Relaxed surfaces of W2I2O5 (C2/m)

Miller indices refer to the conventional cell with roughly a = 5.4 Å, b = 5.4 Å, c = 12.8 Å, beta = 102.2°. A slab's termination, or an adsorbate's site, needn't be the most stable one. Unless it was free, the lattice is the bulk crystal's, which may come from another functional.

A (001) slab (2 I, 5 O and 2 W atoms), relaxed in r2SCAN:
9
Lattice="3.8402 0 0 0.02 3.8401 0 0 0 23.8004" pbc="T T F"
I 3.857 3.837 7.337
O 1.969 0.049 10.008
W 0.182 0.181 10.028
O 0.059 1.969 10.008
O 0 0 11.9
O 3.801 1.871 13.793
W 3.678 3.659 13.773
O 1.891 3.792 13.793
I 0.003 0.003 16.463

A (001) slab (4 I, 10 O and 4 W atoms), relaxed in r2SCAN with the first 10 atoms held:
18
Lattice="3.8402 0 0 0.02 3.8401 0 0 0 36.216" pbc="T T F"
O 0 0 11.9
O 3.781 1.859 13.779
W 3.648 3.629 13.761
O 1.879 3.771 13.779
I 0.005 0.005 16.43
I 1.948 1.938 19.786
O 2.012 0.084 22.437
O 0.094 2.012 22.437
W 2.165 2.154 22.455
O 1.953 1.943 24.316
I 3.857 3.837 7.337
O 1.969 0.049 10.008
W 0.182 0.181 10.028
O 0.059 1.969 10.008
W 1.771 1.762 26.188
O 3.824 1.894 26.208
O 1.914 3.814 26.208
I 1.956 1.946 28.879
